Relaxed structures: P63/mmc MoTe2(0001) on P63mc CdS(10-10)

8 cells of MoTe2(0001) on 3 of CdS(10-10), with [11-20] along [0001]; the film is strained by +1.3% and −4.7% in the plane and +1.6% along its normal. The learned potential PET-MAD placed the film on the substrate, for up to three pairs of terminations. DFT then relaxed up to 6 Å on each side of the interface, with the rest of the substrate held and the rest of the film rigid, and the same atoms of each slab alone.

The strained slab of P63/mmc MoTe2(0001) alone (32 Mo and 64 Te atoms), relaxed in r2SCAN+rVV10:
96
Lattice="0 6.7608 0 -12.4477 0 0 0 0 38.4" pbc="T T F"
Te -9.469 0.26 6.631
Te -3.244 0.26 6.63
Te -6.357 1.951 6.63
Te -0.132 1.951 6.63
Te -9.469 3.641 6.63
Te -3.244 3.641 6.631
Te -6.356 5.33 6.63
Te -0.132 5.331 6.63
Mo -7.418 0.262 8.443
Mo -1.194 0.261 8.443
Mo -10.53 1.952 8.443
Mo -4.306 1.951 8.442
Mo -7.418 3.642 8.442
Mo -1.194 3.643 8.443
Mo -10.53 5.332 8.443
Mo -4.306 5.332 8.442
Te -9.467 0.261 10.259
Te -3.244 0.261 10.26
Te -6.355 1.952 10.26
Te -0.132 1.952 10.259
Te -9.467 3.642 10.26
Te -3.244 3.641 10.259
Te -6.356 5.332 10.259
Te -0.131 5.332 10.26
Te -7.472 0.26 13.764
Te -1.248 0.26 13.764
Te -10.584 1.95 13.764
Te -4.36 1.95 13.764
Te -7.472 3.64 13.764
Te -1.248 3.64 13.764
Te -10.584 5.331 13.764
Te -4.36 5.331 13.764
Mo -9.526 0.259 15.581
Mo -3.302 0.259 15.581
Mo -6.414 1.949 15.581
Mo -0.19 1.949 15.581
Mo -9.526 3.64 15.581
Mo -3.302 3.64 15.581
Mo -6.414 5.33 15.581
Mo -0.19 5.33 15.581
Te -7.473 0.26 17.398
Te -1.249 0.26 17.398
Te -10.585 1.95 17.398
Te -4.361 1.95 17.398
Te -7.473 3.64 17.398
Te -1.249 3.64 17.398
Te -10.585 5.33 17.398
Te -4.361 5.33 17.398
Te -9.522 0.261 20.993
Te -3.298 0.261 20.993
Te -6.41 1.951 20.993
Te -0.186 1.951 20.993
Te -9.522 3.641 20.993
Te -3.298 3.641 20.993
Te -6.41 5.331 20.993
Te -0.186 5.331 20.993
Mo -7.469 0.261 22.81
Mo -1.245 0.261 22.81
Mo -10.581 1.951 22.81
Mo -4.357 1.951 22.81
Mo -7.469 3.641 22.81
Mo -1.245 3.641 22.81
Mo -10.581 5.331 22.81
Mo -4.357 5.331 22.81
Te -9.521 0.26 24.628
Te -3.297 0.26 24.628
Te -6.409 1.95 24.628
Te -0.186 1.95 24.628
Te -9.521 3.64 24.628
Te -3.297 3.64 24.628
Te -6.409 5.33 24.628
Te -0.186 5.33 24.628
Te -7.513 0.254 28.142
Te -1.289 0.254 28.142
Te -10.625 1.944 28.142
Te -4.401 1.944 28.142
Te -7.513 3.634 28.142
Te -1.289 3.634 28.142
Te -10.625 5.324 28.142
Te -4.401 5.324 28.142
Mo -9.565 0.253 29.959
Mo -3.341 0.253 29.959
Mo -6.453 1.944 29.959
Mo -0.229 1.944 29.959
Mo -9.565 3.634 29.959
Mo -3.341 3.634 29.959
Mo -6.453 5.324 29.959
Mo -0.229 5.324 29.959
Te -7.511 0.253 31.77
Te -1.287 0.253 31.77
Te -10.623 1.944 31.77
Te -4.399 1.944 31.77
Te -7.511 3.634 31.77
Te -1.287 3.634 31.77
Te -10.623 5.324 31.77
Te -4.399 5.324 31.77
